Relaxed structures from a DFT study of tricarbonyl(1,3-cyclohexadiene)ruthenium adsorbed on bare RuO2(110)

They can include metastable forms and reference structures, such as a clean host or a free molecule. Learned potentials proposed many of the starting structures, and made any amorphous part.

A slab (C9H8O75Ru37, net moment 8.9 μB), relaxed in r2SCAN+rVV10 with the first 36 atoms held:
129
Lattice="11.253 0 0 -4.1649 10.4539 0 0 0 30" pbc="T T F"
O 0 0 5
O 8.683 1.742 5
O 6.114 3.484 5
O 3.544 5.227 5
O 0.975 6.969 5
O -1.594 8.711 5
O 2.367 0.725 6.229
Ru 4.341 0.871 6.229
Ru 9.967 0.871 6.229
O 6.316 1.017 6.229
O -0.202 2.467 6.229
Ru 1.772 2.613 6.229
Ru 7.398 2.613 6.229
O 3.747 2.759 6.229
O 8.481 4.21 6.229
Ru -0.797 4.356 6.229
Ru 4.829 4.356 6.229
O 1.177 4.501 6.229
O 5.911 5.952 6.229
Ru 2.26 6.098 6.229
Ru 7.886 6.098 6.229
O -1.392 6.244 6.229
O 3.342 7.694 6.229
Ru -0.31 7.84 6.229
Ru 5.316 7.84 6.229
O 7.29 7.986 6.229
O 0.773 9.436 6.229
Ru -2.879 9.582 6.229
Ru 2.747 9.582 6.229
O 4.721 9.728 6.229
O 0 0 7.457
O 8.683 1.742 7.457
O 6.114 3.484 7.457
O 3.544 5.227 7.457
O 0.975 6.969 7.457
O -1.594 8.711 7.457
O 4.355 0.886 8.104
O 1.779 2.627 8.102
O -0.786 4.367 8.102
O 7.898 6.113 8.106
O 5.326 7.862 8.108
O 2.76 9.601 8.111
Ru 5.642 0.007 9.341
Ru 3.064 1.753 9.321
Ru 0.494 3.5 9.336
Ru -2.067 5.232 9.329
Ru 6.601 6.987 9.332
O 2.959 7.129 9.347
Ru 4.04 8.723 9.35
Ru 0.011 0.016 9.402
O 1.986 0.157 9.362
O 6.718 1.61 9.408
Ru 8.697 1.756 9.405
O -0.584 1.903 9.366
O 4.146 3.354 9.394
Ru 6.123 3.503 9.405
O 8.097 3.644 9.366
O 1.579 5.094 9.387
Ru 3.553 5.245 9.41
O 5.524 5.389 9.352
O -0.986 6.834 9.397
Ru 0.99 6.983 9.411
O 7.694 8.578 9.402
Ru -1.581 8.726 9.406
O 0.392 8.868 9.357
O 5.122 10.319 9.4
O 7.89 6.09 10.547
O 4.331 0.869 10.562
O 1.778 2.624 10.569
O -0.782 4.367 10.59
O 5.296 7.808 10.591
O 2.724 9.554 10.602
O 0.06 0.058 11.331
O 8.73 1.817 11.332
O 6.115 3.594 11.34
O 3.572 5.31 11.341
O 1.044 7.024 11.34
O -1.498 8.768 11.344
Ru 4.352 0.926 12.412
O 6.301 1.103 12.443
Ru 1.808 2.659 12.421
Ru 7.929 6.134 12.395
O 7.372 8.006 12.43
O 4.763 9.797 12.381
Ru 10.004 0.904 12.485
Ru -0.767 4.389 12.458
Ru 5.386 7.92 12.481
Ru 2.793 9.683 12.489
O -0.151 2.485 12.638
Ru 7.346 2.692 12.565
O 3.751 2.803 12.614
O 8.498 4.25 12.629
O 1.207 4.528 12.612
O -1.363 6.261 12.586
Ru -2.797 9.563 12.58
O 2.381 0.772 12.686
Ru 4.835 4.447 12.69
O 5.975 6.042 12.673
Ru 2.312 6.174 12.679
O 3.412 7.805 12.69
Ru -0.235 7.874 12.684
O 0.83 9.527 12.686
O 6.068 3.546 13.773
O 3.556 5.286 13.833
O 1.014 6.985 13.829
O -1.532 8.673 13.768
O 8.587 1.669 13.975
O 7.032 10.269 14.004
H -1.07 3.592 14.348
O 5.72 8.466 14.513
O 3.203 10.291 14.568
C 8.278 0.648 14.769
C 6.152 9.601 14.764
H -0.851 5.26 14.986
C -0.934 4.205 15.269
H 8.178 3.899 15.461
H 1.272 4.125 15.474
C 0.343 3.729 15.878
Ru 9.771 0.565 16.036
C 9.055 3.964 16.111
H 8.877 4.833 16.76
C 0.354 2.815 16.862
C 9.143 2.781 17.031
C 4.717 9.92 17.141
H 1.292 2.461 17.272
C -0.89 2.296 17.429
H 8.249 2.513 17.582
O 4.136 9.213 17.842
H 10.426 1.651 18.303

A slab (C9H8O75Ru37, net moment 9 μB), relaxed in r2SCAN+rVV10 with the first 36 atoms held:
129
Lattice="11.253 0 0 -4.1649 10.4539 0 0 0 30" pbc="T T F"
O 0 0 5
O 8.683 1.742 5
O 6.114 3.484 5
O 3.544 5.227 5
O 0.975 6.969 5
O -1.594 8.711 5
O 2.367 0.725 6.229
Ru 4.341 0.871 6.229
Ru 9.967 0.871 6.229
O 6.316 1.017 6.229
O -0.202 2.467 6.229
Ru 1.772 2.613 6.229
Ru 7.398 2.613 6.229
O 3.747 2.759 6.229
O 8.481 4.21 6.229
Ru -0.797 4.356 6.229
Ru 4.829 4.356 6.229
O 1.177 4.501 6.229
O 5.911 5.952 6.229
Ru 2.26 6.098 6.229
Ru 7.886 6.098 6.229
O -1.392 6.244 6.229
O 3.342 7.694 6.229
Ru -0.31 7.84 6.229
Ru 5.316 7.84 6.229
O 7.29 7.986 6.229
O 0.773 9.436 6.229
Ru -2.879 9.582 6.229
Ru 2.747 9.582 6.229
O 4.721 9.728 6.229
O 0 0 7.457
O 8.683 1.742 7.457
O 6.114 3.484 7.457
O 3.544 5.227 7.457
O 0.975 6.969 7.457
O -1.594 8.711 7.457
O 4.335 0.855 8.107
O 1.764 2.603 8.102
O -0.803 4.347 8.099
O 7.881 6.091 8.099
O 5.306 7.83 8.105
O 2.741 9.571 8.109
Ru 3.054 1.734 9.328
Ru 0.48 3.477 9.323
Ru 9.166 5.22 9.325
Ru 6.599 6.964 9.323
Ru 4.021 8.709 9.34
Ru 1.462 10.44 9.341
O 1.966 0.137 9.397
O 6.703 1.586 9.36
Ru 8.675 1.733 9.416
O -0.604 1.881 9.393
O 4.136 3.329 9.368
Ru 6.11 3.472 9.411
O 8.084 3.623 9.383
O 1.565 5.069 9.37
Ru 3.538 5.217 9.409
O 5.516 5.363 9.395
O -1.004 6.812 9.37
Ru 0.971 6.956 9.417
O 2.944 7.108 9.399
O 7.676 8.561 9.369
Ru -1.601 8.7 9.401
O 0.377 8.846 9.395
O 5.107 10.302 9.37
Ru 7.079 10.445 9.421
O 4.34 0.874 10.563
O 1.764 2.613 10.562
O -0.802 4.353 10.567
O 7.891 6.098 10.565
O 5.325 7.844 10.56
O 2.768 9.605 10.599
O 8.645 1.705 11.348
O 6.105 3.431 11.339
O 0.953 6.916 11.338
O -1.652 8.666 11.327
O 3.531 5.164 11.352
O 7.027 10.427 11.368
Ru 4.306 0.853 12.42
Ru 1.736 2.603 12.414
Ru -0.823 4.316 12.417
Ru 7.864 6.063 12.415
Ru 5.305 7.804 12.412
O 0.714 9.413 12.411
O 2.328 0.724 12.549
O 3.354 7.637 12.48
Ru -0.372 7.837 12.513
Ru 2.698 9.508 12.485
O 6.265 0.94 12.642
O -0.228 2.459 12.63
O 3.699 2.72 12.597
O 8.47 4.191 12.618
O 5.919 5.933 12.615
Ru 2.302 6.055 12.587
Ru -2.932 9.588 12.626
Ru 9.907 0.837 12.696
Ru 7.363 2.558 12.677
Ru 4.833 4.301 12.68
O 1.143 4.487 12.674
O -1.41 6.2 12.658
O 7.272 7.95 12.659
O 4.666 9.653 12.677
O 11.196 0.012 13.798
O 8.634 1.715 13.828
O 6.106 3.441 13.822
O 3.598 5.181 13.771
O -1.542 8.719 13.834
O 1.023 7.104 14.023
O 2.163 8.975 14.592
C 1.177 8.228 14.677
O 4.195 1.073 14.846
H -1.967 6.54 14.846
C 3.955 0.019 15.245
H 7.84 8.511 15.467
Ru -0.56 8.725 15.713
C -1.946 6.916 15.862
C -2.782 8.057 16.223
H -0.315 5.695 16.434
C -1.031 6.444 16.759
C 0.5 8.847 17.243
C -2.643 8.621 17.453
H -3.156 9.555 17.659
C -1.185 6.666 18.237
O 1.173 8.962 18.165
H -1.699 5.773 18.611
C -1.993 7.929 18.613
H -0.212 6.67 18.728
H -1.37 8.638 19.163
H -2.796 7.661 19.309

A slab (C9H8O75Ru37, net moment 9 μB), relaxed in r2SCAN+rVV10 with the first 36 atoms held:
129
Lattice="11.253 0 0 -4.1649 10.4539 0 0 0 30" pbc="T T F"
O 0 0 5
O 8.683 1.742 5
O 6.114 3.484 5
O 3.544 5.227 5
O 0.975 6.969 5
O -1.594 8.711 5
O 2.367 0.725 6.229
Ru 4.341 0.871 6.229
Ru 9.967 0.871 6.229
O 6.316 1.017 6.229
O -0.202 2.467 6.229
Ru 1.772 2.613 6.229
Ru 7.398 2.613 6.229
O 3.747 2.759 6.229
O 8.481 4.21 6.229
Ru -0.797 4.356 6.229
Ru 4.829 4.356 6.229
O 1.177 4.501 6.229
O 5.911 5.952 6.229
Ru 2.26 6.098 6.229
Ru 7.886 6.098 6.229
O -1.392 6.244 6.229
O 3.342 7.694 6.229
Ru -0.31 7.84 6.229
Ru 5.316 7.84 6.229
O 7.29 7.986 6.229
O 0.773 9.436 6.229
Ru -2.879 9.582 6.229
Ru 2.747 9.582 6.229
O 4.721 9.728 6.229
O 0 0 7.457
O 8.683 1.742 7.457
O 6.114 3.484 7.457
O 3.544 5.227 7.457
O 0.975 6.969 7.457
O -1.594 8.711 7.457
O 4.348 0.879 8.101
O 1.783 2.621 8.104
O -0.789 4.37 8.107
O 7.892 6.11 8.108
O 5.325 7.852 8.105
O 2.75 9.591 8.101
Ru 5.631 0.008 9.329
Ru 3.064 1.747 9.327
Ru 0.493 3.493 9.329
Ru -2.081 5.237 9.338
Ru 6.611 6.972 9.337
Ru 4.033 8.718 9.326
Ru 0.007 0.01 9.408
O 1.98 0.155 9.372
O 6.714 1.604 9.383
Ru 8.689 1.754 9.408
O -0.591 1.897 9.365
O 4.147 3.345 9.392
Ru 6.122 3.493 9.41
O 8.094 3.64 9.355
O 1.579 5.09 9.399
Ru 3.554 5.236 9.417
O 5.526 5.379 9.364
O -0.998 6.833 9.396
Ru 0.98 6.982 9.402
O 2.956 7.12 9.37
O 7.689 8.572 9.401
Ru -1.59 8.723 9.422
O 0.383 8.869 9.372
O 5.118 10.317 9.394
O 4.345 0.872 10.576
O 1.779 2.606 10.566
O -0.8 4.343 10.555
O 7.864 6.075 10.592
O 5.309 7.838 10.561
O 2.744 9.585 10.573
O 8.694 1.796 11.333
O 6.155 3.522 11.34
O 1.029 7.026 11.33
O -1.568 8.765 11.348
O 0.013 0.066 11.352
O 3.615 5.258 11.358
Ru 4.368 0.905 12.427
Ru 1.812 2.627 12.423
Ru -0.754 4.373 12.424
O -1.334 6.272 12.402
Ru 5.327 7.877 12.412
Ru 2.763 9.616 12.425
O 1.228 4.509 12.48
Ru 7.936 6.171 12.474
Ru -0.24 7.851 12.53
O 7.28 8.044 12.486
O 6.326 1.037 12.612
O -0.152 2.509 12.618
O 3.776 2.767 12.623
O 8.531 4.285 12.635
Ru 2.315 6.099 12.607
O 3.361 7.731 12.644
Ru -2.926 9.632 12.592
O 4.711 9.749 12.611
O 2.4 0.74 12.675
Ru 9.962 0.926 12.672
Ru 7.43 2.668 12.662
Ru 4.893 4.389 12.685
O 5.969 6.027 12.669
O 0.793 9.479 12.679
O 11.192 0.052 13.776
O 8.687 1.793 13.816
O 6.171 3.516 13.821
O 3.604 5.215 13.776
O 0.937 6.936 13.863
O -1.673 8.595 14.03
H -0.498 5.28 14.265
O 8.483 6.694 14.595
C -1.811 7.477 14.678
H 1.878 4.542 14.883
C -0.335 4.474 15.012
H 8.838 4.074 15.186
C 1.029 4.122 15.412
C -1.412 3.789 15.481
Ru -0.134 6.825 15.621
H 10.213 1.757 15.696
C 0.332 8.532 16.127
C 10.067 2.617 16.367
O 0.599 9.607 16.421
C 1.213 3.327 16.48
H 2.22 3.112 16.82
H 9.174 2.393 16.952
C -1.099 6.561 17.198
C 0.051 2.784 17.252
H 0.306 1.827 17.71
H -0.162 3.47 18.086
O -1.679 6.375 18.17

A slab (C9H8O75Ru37, net moment 8.9 μB), relaxed in r2SCAN+rVV10 with the first 36 atoms held:
129
Lattice="11.253 0 0 -4.1649 10.4539 0 0 0 30" pbc="T T F"
O 0 0 5
O 8.683 1.742 5
O 6.114 3.484 5
O 3.544 5.227 5
O 0.975 6.969 5
O -1.594 8.711 5
O 2.367 0.725 6.229
Ru 4.341 0.871 6.229
Ru 9.967 0.871 6.229
O 6.316 1.017 6.229
O -0.202 2.467 6.229
Ru 1.772 2.613 6.229
Ru 7.398 2.613 6.229
O 3.747 2.759 6.229
O 8.481 4.21 6.229
Ru -0.797 4.356 6.229
Ru 4.829 4.356 6.229
O 1.177 4.501 6.229
O 5.911 5.952 6.229
Ru 2.26 6.098 6.229
Ru 7.886 6.098 6.229
O -1.392 6.244 6.229
O 3.342 7.694 6.229
Ru -0.31 7.84 6.229
Ru 5.316 7.84 6.229
O 7.29 7.986 6.229
O 0.773 9.436 6.229
Ru -2.879 9.582 6.229
Ru 2.747 9.582 6.229
O 4.721 9.728 6.229
O 0 0 7.457
O 8.683 1.742 7.457
O 6.114 3.484 7.457
O 3.544 5.227 7.457
O 0.975 6.969 7.457
O -1.594 8.711 7.457
O 4.349 0.88 8.101
O 1.782 2.628 8.106
O -0.783 4.366 8.105
O 7.9 6.112 8.1
O 5.318 7.858 8.098
O 2.752 9.595 8.102
Ru 5.632 0.01 9.33
Ru 3.064 1.748 9.326
Ru 0.488 3.496 9.341
Ru -2.064 5.229 9.33
Ru 6.603 6.982 9.314
Ru 4.034 8.723 9.328
Ru 0.006 0.014 9.422
O 1.978 0.157 9.369
O 6.715 1.607 9.388
Ru 8.689 1.756 9.416
O -0.591 1.899 9.368
O 4.149 3.347 9.397
Ru 6.125 3.496 9.412
O 8.097 3.641 9.354
O 1.576 5.09 9.405
Ru 3.554 5.238 9.41
O 5.527 5.383 9.359
O -0.99 6.831 9.396
Ru 0.985 6.981 9.421
O 2.958 7.124 9.371
O 7.688 8.579 9.396
Ru -1.586 8.724 9.404
O 0.388 8.868 9.372
O 5.118 10.32 9.399
O 7.877 6.093 10.527
O 4.346 0.872 10.576
O 1.772 2.605 10.563
O -0.812 4.323 10.599
O 5.311 7.843 10.56
O 2.745 9.589 10.576
O 8.705 1.807 11.349
O 6.167 3.526 11.343
O 1.018 7.022 11.343
O -1.57 8.791 11.333
O 0.012 0.08 11.368
O 3.617 5.267 11.352
Ru 4.369 0.906 12.428
Ru 1.807 2.64 12.415
Ru 7.91 6.148 12.369
O -1.389 6.317 12.381
Ru 5.314 7.887 12.413
Ru 2.766 9.625 12.428
Ru -0.741 4.438 12.488
O 1.24 4.514 12.474
Ru -0.333 7.911 12.53
O 7.285 8.032 12.504
O 6.332 1.041 12.616
O 3.772 2.766 12.614
Ru 2.322 6.077 12.579
Ru -2.896 9.635 12.631
O 4.715 9.762 12.617
O 2.398 0.76 12.669
Ru 9.976 0.948 12.688
O -0.148 2.552 12.684
Ru 7.436 2.673 12.682
O 8.533 4.306 12.671
Ru 4.889 4.378 12.691
O 5.959 6.02 12.653
O 3.345 7.736 12.666
O 0.798 9.477 12.673
O 11.211 0.042 13.79
O 8.692 1.807 13.827
O 6.159 3.517 13.837
O 3.613 5.2 13.775
O -1.633 8.613 13.86
O 0.893 6.86 13.98
H 7.477 7.244 14.533
O -0.495 5.17 14.562
C -0.108 6.349 14.654
C 7.724 7.282 15.587
H -3.461 9.479 15.56
H 7.948 5.188 15.813
Ru -1.243 7.702 15.751
C 0.145 8.931 15.829
O 0.977 9.714 15.872
C -3.343 8.598 16.183
C 7.947 6.152 16.315
C -0.573 6.821 17.247
C -2.946 8.67 17.487
C 7.905 6.154 17.813
H -2.678 9.637 17.9
H 6.912 5.769 18.073
O -0.103 6.286 18.148
H 8.607 5.422 18.214
C 8.118 7.543 18.461
H 7.24 7.81 19.062
H -2.305 7.516 19.169

A slab (C9H8O75Ru37, net moment 5.2 μB), relaxed in rev-vdW-DF2 with the first 36 atoms held:
129
Lattice="11.316 0 0 -4.1882 10.5124 0 0 0 30.168" pbc="T T F"
O 0 0 5.028
O 8.732 1.752 5.028
O 6.148 3.503 5.028
O 3.564 5.256 5.028
O 0.981 7.008 5.028
O -1.603 8.76 5.028
O 2.38 0.729 6.264
Ru 4.365 0.876 6.264
Ru 10.023 0.876 6.264
O 6.351 1.023 6.264
O -0.203 2.481 6.264
Ru 1.782 2.628 6.264
Ru 7.439 2.628 6.264
O 3.768 2.775 6.264
O 8.528 4.234 6.264
Ru -0.802 4.38 6.264
Ru 4.856 4.38 6.264
O 1.184 4.526 6.264
O 5.944 5.985 6.264
Ru 2.273 6.132 6.264
Ru 7.93 6.132 6.264
O -1.4 6.279 6.264
O 3.361 7.737 6.264
Ru -0.312 7.884 6.264
Ru 5.346 7.884 6.264
O 7.331 8.031 6.264
O 0.777 9.489 6.264
Ru -2.895 9.636 6.264
Ru 2.762 9.636 6.264
O 4.747 9.783 6.264
O 0 0 7.499
O 8.732 1.752 7.499
O 6.148 3.503 7.499
O 3.564 5.256 7.499
O 0.981 7.008 7.499
O -1.603 8.76 7.499
O 4.381 0.892 8.161
O 1.79 2.646 8.161
O -0.788 4.394 8.16
O 7.943 6.149 8.162
O 5.354 7.906 8.166
O 2.775 9.654 8.169
Ru 0.011 0.016 9.444
Ru 5.672 0.005 9.387
O 1.99 0.156 9.406
Ru 3.081 1.766 9.373
Ru 8.745 1.766 9.447
O -0.591 1.908 9.413
O 4.177 3.381 9.449
Ru 0.497 3.521 9.385
Ru 6.159 3.521 9.445
O 8.143 3.657 9.408
O 1.594 5.133 9.449
Ru -2.078 5.263 9.377
O 5.552 5.412 9.402
Ru 6.636 7.025 9.379
O 2.97 7.162 9.403
O 7.738 8.634 9.449
Ru -1.592 8.777 9.448
Ru 4.061 8.771 9.395
O 0.388 8.912 9.406
O 6.762 1.623 9.454
Ru 3.572 5.274 9.455
O -0.989 6.884 9.451
Ru 0.993 7.023 9.455
O 5.155 10.383 9.451
O 4.358 0.875 10.596
O 1.789 2.642 10.607
O -0.785 4.394 10.628
O 7.934 6.128 10.581
O 5.328 7.86 10.629
O 2.745 9.613 10.637
O 0.072 0.068 11.385
O 8.784 1.843 11.386
O 6.172 3.621 11.383
O 3.605 5.348 11.39
O 1.046 7.081 11.389
O -1.51 8.835 11.39
O 4.803 9.87 12.427
Ru 10.075 0.931 12.546
Ru 4.399 0.951 12.47
O 6.358 1.114 12.469
Ru 1.828 2.7 12.484
Ru -0.756 4.434 12.526
Ru 7.986 6.193 12.451
Ru 5.429 7.989 12.542
O 7.409 8.071 12.462
Ru 2.828 9.758 12.546
Ru 7.413 2.722 12.621
O 3.795 2.826 12.602
O 1.224 4.574 12.626
O -1.371 6.319 12.601
Ru -2.811 9.649 12.638
O 2.411 0.814 12.693
O -0.14 2.524 12.652
O 8.57 4.3 12.657
Ru 4.895 4.478 12.701
O 6.03 6.094 12.694
Ru 2.338 6.236 12.705
O 3.449 7.874 12.723
Ru -0.24 7.952 12.702
O 0.845 9.607 12.707
O 6.143 3.545 13.796
O 3.595 5.309 13.805
O 1.003 7.042 13.816
O -1.572 8.762 13.788
O 8.654 1.71 14.044
O 7.096 10.361 14.08
H -1.025 3.69 14.406
O 5.763 8.549 14.572
O 3.239 10.369 14.623
C 8.336 0.679 14.834
C 6.206 9.687 14.835
H -0.802 5.335 15.135
C -0.905 4.263 15.374
H 8.252 3.943 15.506
H 1.304 4.128 15.596
C 0.356 3.747 15.988
Ru 9.831 0.597 16.116
C 9.122 3.999 16.18
H 8.927 4.867 16.841
C 0.34 2.821 16.972
C 9.184 2.803 17.095
C 4.753 10.002 17.222
H 1.277 2.448 17.391
C -0.916 2.312 17.526
H 8.271 2.548 17.636
O 4.169 9.288 17.93
H 10.447 1.683 18.421

A slab (C9H8O75Ru37, net moment 6.9 μB), relaxed in vdW-DF2 with the first 36 atoms held:
129
Lattice="11.6063 0 0 -4.2956 10.7821 0 0 0 30.942" pbc="T T F"
O 0 0 5.157
O 8.956 1.797 5.157
O 6.306 3.593 5.157
O 3.655 5.391 5.157
O 1.006 7.188 5.157
O -1.644 8.985 5.157
O 2.441 0.748 6.425
Ru 4.477 0.898 6.425
Ru 10.28 0.898 6.425
O 6.514 1.049 6.425
O -0.208 2.545 6.425
Ru 1.828 2.695 6.425
Ru 7.63 2.695 6.425
O 3.865 2.846 6.425
O 8.747 4.342 6.425
Ru -0.822 4.493 6.425
Ru 4.981 4.493 6.425
O 1.214 4.642 6.425
O 6.097 6.139 6.425
Ru 2.331 6.29 6.425
Ru 8.134 6.29 6.425
O -1.436 6.44 6.425
O 3.447 7.936 6.425
Ru -0.32 8.086 6.425
Ru 5.483 8.086 6.425
O 7.519 8.237 6.425
O 0.797 9.732 6.425
Ru -2.969 9.883 6.425
Ru 2.833 9.883 6.425
O 4.869 10.034 6.425
O 0 0 7.691
O 8.956 1.797 7.691
O 6.306 3.593 7.691
O 3.655 5.391 7.691
O 1.006 7.188 7.691
O -1.644 8.985 7.691
O 4.489 0.911 8.371
O 1.835 2.709 8.371
O -0.811 4.503 8.37
O 8.144 6.303 8.371
O 5.49 8.104 8.378
O 2.844 9.898 8.381
Ru 5.815 0.003 9.633
Ru 3.157 1.806 9.619
Ru 0.509 3.606 9.631
Ru -2.136 5.395 9.62
O 5.694 5.551 9.649
Ru 6.805 7.202 9.626
Ru 4.164 8.993 9.644
Ru 0.009 0.013 9.685
O 2.041 0.159 9.652
O 6.931 1.659 9.693
Ru 8.966 1.809 9.687
O -0.607 1.956 9.658
O 4.278 3.461 9.688
Ru 6.314 3.609 9.688
O 8.35 3.751 9.653
O 1.631 5.257 9.689
Ru 3.662 5.406 9.699
O -1.018 7.052 9.69
Ru 1.017 7.2 9.699
O 3.046 7.345 9.652
O 7.933 8.849 9.689
Ru -1.634 8.998 9.69
O 0.399 9.141 9.652
O 5.283 10.644 9.691
O 4.466 0.896 10.88
O 1.828 2.702 10.895
O -0.812 4.495 10.905
O 8.136 6.279 10.866
O 5.466 8.059 10.914
O 2.814 9.86 10.92
O 0.061 0.057 11.677
O 8.996 1.875 11.677
O 6.319 3.695 11.675
O 3.688 5.468 11.68
O 1.063 7.247 11.68
O -1.558 9.044 11.678
Ru 4.496 0.956 12.796
O 6.507 1.131 12.814
Ru 1.858 2.745 12.818
Ru -0.79 4.53 12.839
Ru 8.178 6.33 12.779
O 7.595 8.26 12.802
O 4.917 10.11 12.765
Ru 10.318 0.939 12.854
O -1.42 6.457 12.949
Ru 5.558 8.174 12.871
Ru 2.885 9.989 12.874
O 2.454 0.806 13.029
O -0.168 2.57 13
Ru 7.581 2.773 12.959
O 3.871 2.875 12.957
O 8.777 4.383 12.996
Ru 5.001 4.574 13.048
O 1.238 4.667 12.977
O 6.174 6.233 13.032
Ru 2.386 6.372 13.041
Ru -0.257 8.134 13.045
O 0.854 9.837 13.041
Ru -2.888 9.867 12.972
O 3.527 8.057 13.057
O -1.606 8.972 14.148
O 6.287 3.638 14.153
O 3.684 5.439 14.178
O 1.03 7.221 14.178
O 8.86 1.7 14.456
O 7.232 10.599 14.477
H -1.055 3.946 14.941
O 5.932 8.748 14.977
O 3.301 10.635 15.032
C 8.521 0.663 15.241
C 6.359 9.896 15.239
H -0.89 5.516 15.744
C -0.967 4.444 15.934
H 8.49 4.028 16.043
H 1.243 4.337 16.186
Ru 10.05 0.535 16.55
C 0.308 3.929 16.556
C 9.337 4.123 16.728
H 9.097 4.977 17.377
C 0.301 2.97 17.504
C 9.433 2.918 17.644
C 4.875 10.182 17.701
H 1.23 2.6 17.919
C -0.959 2.416 18.032
H 8.526 2.612 18.151
O 4.314 9.463 18.423
H 10.706 1.735 18.876
